Relaxed point defects in NaAsK2 (Cmcm)

Each is one defect in a periodic cell, named by the atoms that it adds and removes. Nearby atoms may have rearranged, and its site needn't be the most stable one. Unless it was free, the lattice is the bulk crystal's, which may come from another functional.

One interstitial As atom (As13K24Na12, charge +1), relaxed in r2SCAN:
49
Lattice="10.1127 0 0 0 0 12.3468 5.0563 -13.1446 0" pbc="T T T"
Na 1.941 -0.866 0.751
As 5.497 -11.312 1.167
K 6.623 -7.546 1.439
K 8.211 -2.99 1.428
K 11.874 -12.043 1.541
K 3.17 -7.447 1.489
As 9.856 -6.399 1.458
As 4.677 -1.854 1.517
K 8.766 -11.627 1.564
K 1.425 -3.666 1.918
Na 9.832 -0.204 2.942
Na 4.984 -4.305 2.963
Na 10.102 -8.62 3.111
K 6.735 -9.984 4.529
As 4.95 -6.734 4.492
K 8.323 -5.472 4.503
K 3.17 -1.056 4.546
As 10.196 -10.979 4.64
As 9.958 -2.395 4.69
K 6.575 -1.062 4.673
K 13.452 -9.798 4.811
K 11.751 -5.546 4.927
Na 5.013 -4.371 6.066
Na 10.035 -8.633 6.214
Na 10.028 -0.002 6.199
K 8.444 -11.883 7.537
K 6.672 -7.583 7.597
K 8.335 -3.197 7.637
As 5.011 -2.005 7.628
K 11.837 -11.93 7.73
As 5.116 -10.747 7.651
K 1.638 -3.086 7.7
As 9.994 -6.267 7.798
K 3.293 -7.649 7.968
Na 4.964 -4.374 9.178
Na 10.118 -8.668 9.258
Na 5.037 -12.894 9.538
K 3.449 -0.868 10.397
As 10.166 -11.048 10.72
K 6.802 -9.906 10.657
K 8.195 -5.553 10.826
K 11.628 -5.388 10.814
K 6.675 -1.008 10.804
K 13.53 -10.106 10.899
As 4.885 -6.651 10.875
As 10.33 -2.116 11.103
Na 4.686 -4.14 12.224
Na 10.091 -8.713 12.271
As 9.284 -0.065 12.316

One interstitial As atom (As13K24Na12, charge +3), relaxed in r2SCAN:
49
Lattice="10.1127 0 0 0 0 12.3468 5.0563 -13.1446 0" pbc="T T T"
Na 5.442 -4.52 0.093
Na 10.095 -0.053 0.073
As 10.014 -6.383 1.511
K 1.843 -3.23 1.534
As 5.165 -2.059 1.486
K 11.73 -12.065 1.636
As 4.845 -10.843 1.604
K 3.602 -7.548 1.576
K 8.523 -3.201 1.582
K 8.197 -12.132 1.812
K 6.735 -8.17 2.251
Na 10.096 -9.162 2.596
Na 5.192 -4.415 3.122
Na 10.016 -0.046 3.138
K 6.771 -1.197 4.536
As 10.014 -11.159 4.636
K 13.423 -9.899 4.579
As 10.213 -2.453 4.583
K 3.408 -1.297 4.589
As 5.117 -6.744 4.746
K 8.467 -5.598 4.736
K 11.924 -5.546 4.74
K 6.701 -10.062 4.995
Na 10.159 -8.746 6.054
Na 0.064 -0.101 6.176
Na 5.077 -4.36 6.259
K 11.928 -12.06 7.426
K 8.501 -3.141 7.466
K 8.414 -12.188 7.554
K 3.51 -7.738 7.68
As 10.314 -6.432 7.676
K 1.799 -3.224 7.719
As 5.02 -10.89 7.784
K 6.884 -7.648 7.794
As 5.192 -1.984 7.826
Na 5.318 -4.427 9.303
Na 10.133 -0.087 9.293
Na 10.202 -8.613 9.424
K 8.808 -5.121 10.335
K 2.133 -5.447 10.617
K 6.475 -10.165 10.824
As 5.409 -6.825 10.845
K 6.977 -1.365 10.807
As 10.343 -2.373 10.865
K 3.446 -1.394 10.877
K 13.377 -9.739 11.025
As 9.678 -9.955 11.975
Na 7.919 -7.513 11.963
As 10.874 -7.927 12.295

One interstitial As atom (As13K24Na12, charge -1), relaxed in r2SCAN:
49
Lattice="10.1127 0 0 0 0 12.3468 5.0563 -13.1446 0" pbc="T T T"
Na 10.117 -8.673 0.012
Na 8.66 -1.458 0.051
As 5.247 -12.385 0.255
K 1.571 -3.049 1.357
K 12.026 -11.869 1.484
K 3.406 -7.434 1.509
As 5.4 -1.914 1.455
K 8.376 -11.873 1.564
K 6.807 -7.461 1.573
As 10.198 -6.374 1.613
As 5.126 -10.388 1.84
K 8.342 -3.699 2.234
Na 5.133 -13.124 2.945
Na 10.212 -8.771 3.093
Na 4.895 -4.215 3.066
As 10.164 -11.126 4.622
As 5.124 -6.62 4.588
K 11.825 -5.456 4.625
As 10.226 -2.313 4.63
K 3.437 -1.029 4.595
K 6.855 -1.005 4.59
K 13.542 -9.789 4.7
K 6.816 -9.858 4.768
K 8.449 -5.733 4.891
Na 10.174 -8.831 6.195
Na 5.166 -4.311 6.153
Na 0.081 -0.015 6.309
K 11.881 -11.903 7.623
K 1.788 -3.192 7.628
As 5.101 -1.915 7.558
K 3.412 -7.583 7.747
As 10.167 -6.448 7.669
K 8.493 -3.188 7.663
K 8.399 -12.021 7.825
As 5.061 -10.74 7.751
K 6.761 -7.65 7.881
Na 5.035 -4.21 9.241
Na 10.138 -8.728 9.265
Na 15.088 -12.965 9.744
As 10.23 -2.642 10.432
K 6.288 -0.89 10.499
K 11.854 -5.557 10.721
As 10.085 -11.011 10.832
As 5.095 -6.631 10.772
K 8.476 -5.451 10.794
K 13.55 -9.98 10.921
K 6.72 -9.908 10.946
K 2.901 -0.855 11.161
Na 5.206 -4.254 12.282

One interstitial As atom (As13K24Na12, charge +2, atomic moments summing to 0.5 μB), relaxed in r2SCAN:
49
Lattice="10.1127 0 0 0 0 12.3468 5.0563 -13.1446 0" pbc="T T T"
As 9.356 -0.823 0.117
Na 2.121 -1.151 0.427
As 5.447 -11.839 0.47
K 11.918 -12.146 1.294
K 6.648 -7.341 1.495
As 9.864 -6.378 1.518
As 4.677 -1.879 1.517
K 8.686 -11.712 1.576
K 3.117 -7.337 1.557
K 7.937 -3.24 1.781
K 11.31 -3.558 1.927
Na 10.029 -0.158 2.936
Na 10.063 -8.657 3.102
Na 4.742 -4.275 3.055
As 4.921 -6.722 4.533
As 10.127 -10.987 4.627
K 3.205 -1.075 4.585
K 8.307 -5.494 4.66
As 9.932 -2.309 4.742
K 6.601 -0.967 4.689
K 6.727 -9.725 4.802
K 13.352 -9.804 4.905
K 11.705 -5.518 4.897
Na 5.033 -4.354 6.1
Na 10.042 -8.623 6.209
Na 15.097 -13.127 6.354
K 8.441 -11.82 7.442
As 5.016 -1.979 7.616
As 5.125 -10.682 7.727
K 8.34 -3.156 7.663
K 1.645 -3.09 7.68
K 11.856 -11.93 7.776
K 3.336 -7.529 7.827
K 6.696 -7.449 7.779
As 10.009 -6.273 7.792
Na 10.215 -8.67 9.249
Na 4.946 -4.318 9.226
Na 5.086 -12.68 9.822
K 3.442 -0.637 10.193
K 6.94 -9.754 10.591
K 6.628 -1.141 10.728
As 10.297 -11.026 10.754
K 13.556 -9.809 10.752
K 8.285 -5.456 10.846
K 11.694 -5.492 10.787
As 10.254 -2.302 10.771
As 4.946 -6.642 10.887
Na 10.127 -8.7 12.317
Na 4.651 -4.165 12.257

One interstitial K atom (As12K25Na12, charge +1), relaxed in r2SCAN:
49
Lattice="10.1127 0 0 0 0 12.3468 5.0563 -13.1446 0" pbc="T T T"
K 6.878 -6.07 1.108
K 3.536 -7.636 1.416
K 8.413 -12.187 1.486
K 11.73 -12.006 1.47
As 4.864 -10.833 1.498
As 10.115 -6.412 1.525
K 8.383 -2.911 1.516
As 5.046 -2.028 1.498
K 1.56 -3.28 1.551
K 7.22 -8.853 2.518
Na 10.53 -8.793 2.963
Na 5.061 -13.086 3.124
Na 4.864 -4.282 3.123
As 9.928 -11.064 4.532
As 5.179 -6.774 4.491
K 13.493 -9.869 4.593
K 8.463 -5.462 4.607
K 11.816 -5.528 4.599
As 10.093 -2.332 4.605
K 6.662 -1.063 4.566
K 3.29 -1.125 4.665
K 6.716 -10.154 5.26
Na 10.003 -8.674 6.02
Na 5.103 -4.434 6.131
Na 9.948 -0.054 6.25
K 11.699 -11.922 7.62
K 8.411 -3.162 7.575
As 5.052 -1.998 7.609
K 3.307 -7.623 7.725
K 6.699 -7.526 7.74
As 10.093 -6.396 7.661
K 1.685 -3.28 7.714
As 4.879 -10.806 7.816
K 8.376 -12.123 7.873
Na 10.006 -8.823 9.141
Na 5.063 -4.308 9.172
Na 10.038 -0.02 9.293
K 8.458 -5.345 10.482
As 5.023 -6.627 10.72
K 6.708 -1.087 10.697
As 9.988 -11.126 10.793
K 13.326 -9.932 10.791
K 6.605 -9.815 10.83
K 11.738 -5.606 10.773
As 10.134 -2.385 10.785
K 3.304 -1.119 10.768
Na 4.604 -4.176 12.15
Na 9.968 -8.706 12.236
Na 0.012 -0.008 12.316

One interstitial Na atom (As12K24Na13, charge +1), relaxed in r2SCAN:
49
Lattice="10.1127 0 0 0 0 12.3468 5.0563 -13.1446 0" pbc="T T T"
Na 10.075 -0.017 0.055
Na 7.328 -6.449 0.241
K 11.693 -12.004 1.515
K 3.408 -7.604 1.483
As 9.896 -6.398 1.514
K 8.409 -3.126 1.549
K 8.335 -12.058 1.595
As 4.85 -10.812 1.554
K 1.658 -3.213 1.612
As 5.02 -2.024 1.613
K 6.753 -8.365 2.495
Na 5.124 -4.52 2.993
Na 15.069 -13.094 3.148
Na 10.217 -8.763 3.065
As 9.995 -11.101 4.629
K 13.432 -9.9 4.644
K 8.393 -5.511 4.628
As 10.094 -2.327 4.621
K 6.659 -1.047 4.558
As 4.972 -6.77 4.735
K 11.783 -5.483 4.66
K 3.312 -1.169 4.674
K 6.755 -10.192 5.134
Na 4.993 -4.303 6.094
Na 10.08 -8.747 6.158
Na 10.031 -0.017 6.255
K 8.356 -3.049 7.434
As 10.115 -6.373 7.648
K 11.747 -11.945 7.71
K 3.303 -7.631 7.746
K 6.687 -7.569 7.748
As 5.07 -2 7.729
As 4.947 -10.792 7.826
K 1.664 -3.228 7.772
K 8.413 -12.102 7.888
Na 4.982 -4.391 9.186
Na 15.15 -13.138 9.333
Na 9.967 -8.723 9.261
K 8.489 -5.045 10.171
As 10.034 -11.114 10.81
K 13.362 -9.939 10.825
As 10.199 -2.34 10.835
K 6.741 -1.096 10.769
K 6.634 -9.897 10.858
As 5.082 -6.676 10.854
K 11.74 -5.556 10.891
K 3.354 -1.11 10.873
Na 4.894 -4.209 12.25
Na 9.996 -8.774 12.335

As in place of one K atom (As13K23Na12, charge +2), relaxed in r2SCAN:
48
Lattice="10.1127 0 0 0 0 12.3468 5.0563 -13.1446 0" pbc="T T T"
As 6.227 -9.017 0.72
As 4.987 -2.068 1.162
K 8.279 -11.869 1.393
As 4.654 -10.683 1.409
K 1.673 -3.181 1.365
K 11.557 -12.039 1.458
As 10.087 -6.241 1.515
K 8.372 -3.076 1.454
K 3.267 -7.438 1.746
Na 7.19 -6.662 2.009
Na 5.022 -4.347 2.745
Na 5.07 -13.079 2.987
Na 10.037 -8.696 2.957
K 3.398 -1.225 4.327
K 6.656 -9.675 4.409
As 10.003 -11.118 4.485
As 5.196 -6.555 4.541
K 11.829 -5.346 4.534
As 10.162 -2.219 4.55
K 13.286 -9.948 4.592
K 6.76 -1.172 4.749
K 8.528 -5.226 4.764
Na 5.074 -13.023 6.058
Na 9.996 -8.729 6.088
Na 5.095 -4.351 6.351
K 8.413 -12.173 7.366
K 3.329 -7.547 7.385
As 4.878 -10.651 7.54
K 6.816 -7.46 7.53
K 11.721 -11.899 7.714
As 10.161 -6.34 7.692
K 1.774 -3.174 7.727
K 8.405 -3.194 7.87
As 5.11 -2.131 8.008
Na 15.017 -13.096 9.063
Na 10.225 -8.67 9.249
K 6.923 -10.143 10.047
As 10.108 -2.241 10.747
K 3.31 -0.976 10.674
K 6.736 -0.918 10.734
As 10.039 -11.03 10.771
K 13.316 -9.803 10.793
K 8.406 -5.41 10.848
K 11.751 -5.422 10.792
Na 5.102 -3.88 11.121
As 5.49 -7.33 11.577
Na 15.109 -13.044 12.184
Na 9.401 -8.618 12.308

As in place of one K atom (As13K23Na12, charge +4), relaxed in r2SCAN:
48
Lattice="10.1127 0 0 0 0 12.3468 5.0563 -13.1446 0" pbc="T T T"
Na 5.139 -4.202 0.098
K 8.481 -12.05 1.542
K 11.806 -12 1.54
As 5.121 -10.67 1.539
As 6.349 -7.361 1.543
As 8.65 -6.677 1.535
K 8.418 -3.081 1.533
K 1.847 -2.871 1.543
As 5.117 -1.847 1.537
K 3.092 -7.991 1.558
Na 5.144 -4.228 2.941
Na 5.154 -13.078 3.092
Na 9.62 -8.849 3.128
As 5.256 -6.893 3.787
K 6.752 -9.922 4.44
K 13.458 -10.043 4.609
K 8.378 -5.417 4.64
As 10.195 -2.328 4.569
K 6.83 -1.146 4.619
As 10.163 -11.124 4.651
K 3.473 -1.109 4.673
K 11.804 -5.312 4.811
Na 5.181 -4.637 5.998
Na 5.126 -13.101 6.17
Na 10.303 -8.753 6.154
K 11.84 -12.035 7.712
K 8.409 -11.852 7.715
As 5.07 -10.697 7.712
K 7.085 -7.905 7.655
K 3.35 -7.806 7.738
As 10.272 -6.372 7.719
K 8.554 -3.227 7.725
K 1.791 -3.101 7.716
As 5.158 -2.434 7.716
Na 5.122 -13.096 9.259
Na 10.28 -8.746 9.286
Na 5.188 -4.657 9.402
K 11.792 -5.294 10.632
As 10.165 -11.124 10.781
K 13.456 -10.04 10.832
K 8.37 -5.45 10.78
K 3.463 -1.105 10.753
K 6.827 -1.15 10.798
As 10.184 -2.324 10.855
K 6.755 -9.898 10.974
As 5.241 -6.885 11.667
Na 5.155 -13.073 12.329
Na 9.64 -8.862 12.324

As in place of one K atom (As13K23Na12, charge -2), relaxed in r2SCAN:
48
Lattice="10.1127 0 0 0 0 12.3468 5.0563 -13.1446 0" pbc="T T T"
Na 10.118 -8.675 0.053
Na 5.508 -4.743 0.085
K 8.37 -12.013 1.536
K 11.729 -12.017 1.539
As 4.838 -10.969 1.536
K 3.815 -7.649 1.547
As 8.201 -6.911 1.485
K 8.677 -3.517 1.532
K 1.993 -3.258 1.55
As 5.198 -2.193 1.529
As 10.757 -6.359 1.59
Na 10.064 -8.713 3
Na 5.437 -4.699 3.038
Na 10.082 -0.104 3.105
K 6.744 -9.257 3.751
K 6.741 -1.189 4.525
As 10.003 -11.137 4.551
K 8.352 -5.694 4.622
K 13.441 -9.936 4.678
K 11.787 -5.505 4.704
As 10.109 -2.433 4.682
K 3.36 -1.117 4.693
As 4.789 -6.723 4.89
Na 9.998 -8.82 6.127
Na 9.98 -0.015 6.147
Na 4.94 -4.307 6.205
K 11.574 -12.051 7.717
K 8.112 -11.784 7.701
As 4.735 -10.864 7.706
K 6.482 -7.82 7.701
K 3.132 -7.64 7.727
As 9.902 -6.488 7.709
K 1.614 -3.28 7.725
K 8.321 -3.307 7.693
As 4.963 -1.924 7.71
Na 9.953 -8.824 9.288
Na 4.913 -4.261 9.287
Na 10.011 -0.008 9.285
As 4.799 -6.713 10.537
K 13.463 -9.947 10.742
K 8.314 -5.669 10.712
As 10.119 -2.433 10.747
K 3.378 -1.102 10.745
K 11.774 -5.518 10.781
As 10.048 -11.127 10.882
K 6.76 -1.189 10.891
K 6.76 -9.242 11.672
Na 10.09 -0.107 12.325

As in place of one K atom (As13K23Na12, charge +1, atomic moments summing to 0.4 μB), relaxed in r2SCAN:
48
Lattice="10.1127 0 0 0 0 12.3468 5.0563 -13.1446 0" pbc="T T T"
As 6.27 -9.087 0.712
K 8.283 -11.901 1.31
As 4.99 -2.06 1.276
K 11.565 -12.002 1.384
K 1.661 -3.148 1.408
As 4.621 -10.706 1.454
As 10.063 -6.209 1.476
K 8.393 -3.068 1.464
K 3.323 -7.475 1.753
Na 7.114 -6.683 1.979
Na 10.014 -8.65 2.901
Na 5.101 -13.085 2.962
Na 5.04 -4.203 3.083
K 6.64 -9.656 4.316
As 9.988 -11.036 4.426
K 3.393 -1.137 4.437
K 11.832 -5.362 4.534
As 10.142 -2.222 4.534
K 13.288 -9.914 4.595
As 5.168 -6.565 4.618
K 6.736 -1.04 4.644
K 8.509 -5.238 4.734
Na 5.045 -13.008 6.031
Na 10.009 -8.692 6.059
Na 5.078 -4.367 6.456
K 8.405 -12.026 7.35
K 3.357 -7.568 7.442
As 4.917 -10.654 7.523
K 6.829 -7.519 7.531
K 1.763 -3.139 7.641
As 5.071 -1.876 7.628
K 11.723 -11.893 7.719
As 10.172 -6.323 7.682
K 8.372 -3.116 7.74
Na 15.054 -13.094 9.042
Na 10.278 -8.668 9.246
K 6.947 -10.114 10.068
K 3.376 -1.143 10.582
K 6.66 -1.132 10.64
As 10.091 -11.052 10.727
As 10.104 -2.249 10.702
K 13.367 -9.828 10.798
K 8.4 -5.406 10.762
K 11.734 -5.391 10.765
As 5.51 -7.34 11.53
Na 5.096 -4.423 12.012
Na 15.072 -13.032 12.141
Na 9.381 -8.638 12.287

As in place of one K atom (As13K23Na12, charge +3, atomic moments summing to 0.5 μB), relaxed in r2SCAN:
48
Lattice="10.1127 0 0 0 0 12.3468 5.0563 -13.1446 0" pbc="T T T"
Na 5.144 -4.176 0.077
K 8.451 -12.06 1.539
K 11.769 -11.986 1.538
As 4.988 -10.821 1.535
As 6.434 -7.334 1.548
As 8.742 -6.587 1.538
K 8.428 -3.114 1.53
K 1.857 -2.91 1.545
As 5.123 -1.842 1.548
K 3.23 -7.958 1.564
Na 5.169 -4.245 2.931
Na 9.631 -8.803 3.122
Na 0.043 -0.014 3.102
As 5.272 -6.834 3.916
K 6.715 -9.898 4.372
As 10.129 -11.112 4.635
K 13.436 -10.039 4.614
K 8.386 -5.421 4.648
As 10.218 -2.369 4.602
K 6.833 -1.153 4.625
K 3.475 -1.11 4.683
K 11.826 -5.357 4.789
Na 5.177 -4.595 6.007
Na 5.131 -13.121 6.17
Na 10.296 -8.763 6.159
K 7.053 -7.883 7.639
K 11.818 -12.057 7.717
K 8.389 -11.831 7.717
As 5.044 -10.71 7.704
K 3.39 -7.771 7.744
As 10.288 -6.392 7.718
K 8.567 -3.248 7.722
K 1.806 -3.129 7.723
As 5.176 -2.363 7.715
Na 5.124 -13.1 9.263
Na 10.264 -8.758 9.283
Na 5.18 -4.623 9.384
K 11.806 -5.355 10.663
K 3.471 -1.099 10.742
As 10.141 -11.114 10.801
K 13.438 -10.024 10.828
K 8.36 -5.457 10.775
As 10.208 -2.362 10.821
K 6.834 -1.148 10.79
K 6.719 -9.852 11.042
As 5.225 -6.808 11.545
Na 9.655 -8.826 12.34
Na 0.051 -0.007 12.32

As in place of one K atom (As13K23Na12, charge -1, atomic moments summing to 0.5 μB), relaxed in r2SCAN:
48
Lattice="10.1127 0 0 0 0 12.3468 5.0563 -13.1446 0" pbc="T T T"
Na 10.138 -8.746 0.065
Na 5.451 -4.681 0.085
K 8.376 -12.072 1.537
K 11.735 -12.045 1.536
As 4.839 -10.97 1.537
K 3.895 -7.692 1.545
As 8.234 -6.85 1.507
K 8.632 -3.412 1.538
K 1.971 -3.197 1.543
As 5.188 -2.164 1.525
As 10.636 -6.338 1.564
Na 10.101 -8.77 2.999
Na 5.393 -4.623 3.044
Na 10.091 -0.106 3.107
K 6.746 -9.373 3.818
K 6.742 -1.171 4.534
As 9.993 -11.13 4.55
K 13.437 -9.973 4.687
K 8.307 -5.616 4.732
K 11.788 -5.502 4.699
As 10.114 -2.454 4.66
K 3.363 -1.119 4.701
As 4.823 -6.734 4.827
Na 9.995 -8.827 6.143
Na 10.005 -0.032 6.145
Na 4.932 -4.321 6.199
K 11.576 -12.052 7.715
K 8.117 -11.793 7.704
As 4.745 -10.87 7.705
K 6.496 -7.84 7.706
K 3.159 -7.645 7.724
As 9.93 -6.471 7.704
K 1.614 -3.26 7.72
K 8.329 -3.242 7.698
As 4.975 -1.942 7.708
Na 9.956 -8.821 9.277
Na 4.911 -4.268 9.292
Na 10.023 -0.015 9.29
As 4.834 -6.726 10.589
K 8.302 -5.595 10.638
K 13.456 -9.977 10.733
K 3.373 -1.104 10.736
K 11.788 -5.504 10.755
As 10.117 -2.451 10.765
As 10.021 -11.119 10.879
K 6.755 -1.172 10.879
K 6.76 -9.358 11.615
Na 10.082 -0.107 12.324

As in place of one Na atom (As13K24Na11, charge -2), relaxed in r2SCAN:
48
Lattice="10.1127 0 0 0 0 12.3468 5.0563 -13.1446 0" pbc="T T T"
Na 5.047 -4.342 0.021
K 1.625 -3.03 1.386
K 8.476 -3.02 1.378
K 8.197 -12.099 1.465
K 11.992 -12.104 1.469
K 3.361 -7.542 1.563
K 6.725 -7.549 1.569
As 10.102 -6.429 1.576
As 5.045 -1.998 1.552
As 5.03 -10.437 1.869
Na 10.103 -0.054 2.605
Na 10.1 -8.891 3.025
Na 5.05 -4.316 3.13
K 8.424 -5.468 4.564
K 11.799 -5.473 4.573
As 10.105 -2.321 4.586
K 3.323 -1.089 4.603
K 6.76 -1.085 4.605
As 10.092 -11.153 4.702
K 6.728 -9.834 4.68
K 13.46 -9.821 4.688
As 5.056 -6.645 4.725
Na 5.044 -13.024 5.989
Na 10.079 -8.724 6.12
Na 5.05 -4.317 6.249
K 1.692 -3.243 7.646
K 8.387 -12.018 7.739
K 11.802 -12.002 7.73
As 5.034 -10.788 7.725
As 10.104 -6.422 7.727
K 8.41 -3.244 7.65
As 5.053 -1.939 7.722
K 3.366 -7.667 7.834
K 6.728 -7.66 7.819
Na 10.107 -8.825 9.241
Na 5.038 -4.274 9.312
Na 10.09 -0.005 9.353
As 10.113 -2.62 10.587
As 10.098 -11.143 10.826
As 5.051 -6.7 10.806
K 8.401 -5.611 10.825
K 11.805 -5.613 10.821
K 3.186 -1.083 10.872
K 6.898 -1.082 10.864
K 6.633 -10.289 11.032
K 13.547 -10.296 11.04
As 10.105 -0.43 12.105
Na 10.099 -8.779 12.34

K in place of one As atom (As11K25Na12, charge +2), relaxed in r2SCAN:
48
Lattice="10.1127 0 0 0 0 12.3468 5.0563 -13.1446 0" pbc="T T T"
Na 10.111 -8.794 0.019
K 8.537 -12.211 1.536
K 5.049 -9.591 1.544
K 3.127 -6.906 1.538
K 6.983 -6.917 1.541
As 10.11 -6.352 1.541
K 1.66 -3.199 1.537
K 8.445 -3.195 1.545
As 5.038 -2.094 1.534
K 11.681 -12.209 1.55
Na 10.098 -8.785 3.072
Na 5.058 -4.358 3.144
Na 10.121 -0.109 3.116
As 5.054 -6.93 4.451
As 10.091 -11.195 4.603
K 3.355 -1.236 4.637
K 8.46 -5.52 4.689
K 11.762 -5.521 4.687
As 10.116 -2.42 4.66
K 6.749 -1.229 4.659
K 6.886 -9.887 5.002
K 13.309 -9.895 5.008
Na 5.062 -4.573 6.134
Na 10.106 -8.837 6.187
Na 10.103 -0.043 6.169
K 8.451 -12.201 7.693
K 11.78 -12.193 7.725
As 5.055 -10.816 7.711
K 3.351 -7.556 7.712
K 6.758 -7.568 7.734
As 10.115 -6.475 7.724
K 1.69 -3.271 7.711
K 8.441 -3.271 7.716
As 5.063 -2.229 7.708
Na 10.102 -0.046 9.246
Na 10.12 -8.843 9.253
Na 5.057 -4.566 9.288
K 6.903 -9.917 10.427
K 13.329 -9.892 10.426
K 8.463 -5.523 10.75
K 11.765 -5.52 10.74
As 10.13 -11.209 10.834
As 10.119 -2.414 10.766
K 3.36 -1.226 10.777
K 6.75 -1.228 10.778
As 5.057 -6.929 10.971
Na 5.056 -4.359 12.275
Na 10.111 -0.107 12.312

K in place of one As atom (As11K25Na12, charge +3, atomic moments summing to 0.4 μB), relaxed in r2SCAN:
48
Lattice="10.1127 0 0 0 0 12.3468 5.0563 -13.1446 0" pbc="T T T"
Na 10.104 -8.779 0.026
K 8.548 -12.23 1.535
K 11.671 -12.229 1.546
K 5.054 -9.484 1.548
K 3.109 -6.867 1.537
K 7.002 -6.875 1.54
As 10.11 -6.338 1.54
K 1.668 -3.221 1.536
K 8.437 -3.218 1.545
As 5.041 -2.098 1.536
Na 10.099 -8.778 3.064
Na 5.061 -4.366 3.144
Na 10.113 -0.126 3.126
As 5.056 -6.964 4.424
As 10.098 -11.203 4.584
As 10.113 -2.404 4.649
K 3.37 -1.253 4.649
K 8.453 -5.526 4.681
K 11.767 -5.532 4.675
K 6.736 -1.241 4.665
K 6.906 -9.867 5.036
K 13.295 -9.875 5.042
Na 5.053 -4.602 6.127
Na 10.106 -8.833 6.181
Na 10.101 -0.043 6.187
K 8.456 -12.208 7.698
K 11.777 -12.203 7.724
As 5.056 -10.813 7.712
K 3.348 -7.542 7.713
K 6.761 -7.549 7.729
As 10.112 -6.462 7.717
K 1.701 -3.27 7.713
K 8.428 -3.27 7.719
As 5.058 -2.26 7.711
Na 10.109 -0.045 9.233
Na 10.116 -8.831 9.257
Na 5.058 -4.6 9.298
K 6.922 -9.888 10.391
K 13.314 -9.87 10.395
K 11.769 -5.527 10.746
K 8.458 -5.528 10.756
As 10.119 -2.399 10.781
K 3.373 -1.243 10.765
K 6.739 -1.245 10.766
As 10.129 -11.203 10.852
As 5.063 -6.965 11.001
Na 5.058 -4.367 12.278
Na 10.101 -0.126 12.303

As in place of one Na atom (As25K48Na23, charge +2), relaxed in r2SCAN:
96
Lattice="10.1127 -8.763 0 10.1127 8.763 0 0 0 18.5202" pbc="T T T"
Na 15.148 -4.393 0.02
Na 10.114 -0.037 0.027
Na 15.171 4.354 0.025
K 17.022 0.93 1.417
K 11.797 -3.187 1.531
K 8.354 -3.134 1.547
As 5.013 -2.029 1.55
As 15.125 -2.023 1.538
As 10.146 2.398 1.475
K 3.423 1.071 1.628
K 6.768 1.127 1.581
K 13.595 1.131 1.6
K 8.284 5.382 1.847
K 11.833 5.451 1.753
As 10.116 -6.379 1.862
Na 10.037 8.354 2.652
Na 5.113 -4.402 3.087
Na 15.06 -4.365 3.118
Na 10.166 0.062 3.092
As 10.081 -2.388 4.549
K 6.713 -1.145 4.63
As 5.034 2.023 4.631
As 15.195 2.008 4.637
K 13.466 -1.154 4.657
K 3.333 -1.138 4.706
K 16.826 -1.099 4.694
K 8.413 3.17 4.724
K 11.808 3.212 4.679
As 10.09 6.378 4.701
K 8.352 -5.528 4.772
K 11.818 -5.476 4.798
Na 10.097 -8.633 5.959
Na 10.072 -0.083 6.173
Na 5.1 4.378 6.195
Na 15.127 4.391 6.17
As 10.098 -6.391 7.727
K 8.387 -3.243 7.745
As 5.045 -2.018 7.723
As 15.126 -2.015 7.723
K 3.341 1.141 7.729
K 6.709 1.101 7.715
K 13.471 1.126 7.697
As 10.1 2.312 7.68
K 11.769 5.541 7.707
K 8.406 5.554 7.701
K 11.787 -3.233 7.77
K 16.839 1.142 7.754
Na 10.103 -0.028 9.245
Na 15.133 4.373 9.25
Na 10.084 8.707 9.168
Na 15.136 -4.384 9.255
K 3.352 -1.12 10.747
K 8.392 3.19 10.672
K 11.804 3.208 10.712
K 11.781 -5.563 10.782
K 8.422 -5.543 10.776
K 6.723 -1.134 10.798
K 13.479 -1.11 10.774
K 16.843 -1.116 10.765
As 5.065 2.022 10.805
As 15.146 2.024 10.812
As 10.094 6.376 10.773
As 10.099 -2.31 10.874
Na 15.105 -4.37 12.326
Na 5.095 -4.375 12.35
Na 10.119 0.124 12.354
Na 10.111 8.713 12.379
K 8.33 5.42 13.56
K 11.88 5.441 13.6
As 10.119 -6.412 13.839
K 8.395 -3.228 13.84
K 11.797 -3.169 13.792
K 3.358 1.119 13.839
K 16.872 1.148 13.83
As 4.952 -2.007 13.917
As 15.218 -2.025 13.915
K 6.709 1.122 13.866
K 13.514 1.127 13.868
As 10.116 2.449 14.01
Na 10.047 -0.025 15.425
Na 5.161 4.354 15.415
Na 15.117 4.401 15.459
Na 10.1 -8.513 15.723
K 11.935 -5.328 16.689
K 8.413 -5.448 16.827
As 10.072 -2.376 16.973
K 6.691 -1.18 16.96
K 13.431 -1.17 16.963
K 16.75 -1.042 16.989
As 5.071 2.018 16.999
As 15.243 2.013 16.972
K 8.358 3.022 17.017
K 11.945 2.952 17
K 3.325 -0.926 17.13
As 9.858 7.592 18.302
As 10.485 -7.662 18.453
